Relaxed crystal structures

CuBeTiPN4 (I-4), relaxed in r2SCAN:
{"group": "I-4", "cell": {"a": 4.365, "c": 8.062}, "sites": [["Cu", "2a", 0, 0, 0], ["P", "2b", 0, 0, 0.5], ["Ti", "2c", 0, 0.5, 0.25], ["Be", "2d", 0, 0.5, 0.75], ["N", "8g", 0.3045, 0.2714, 0.1241]]}
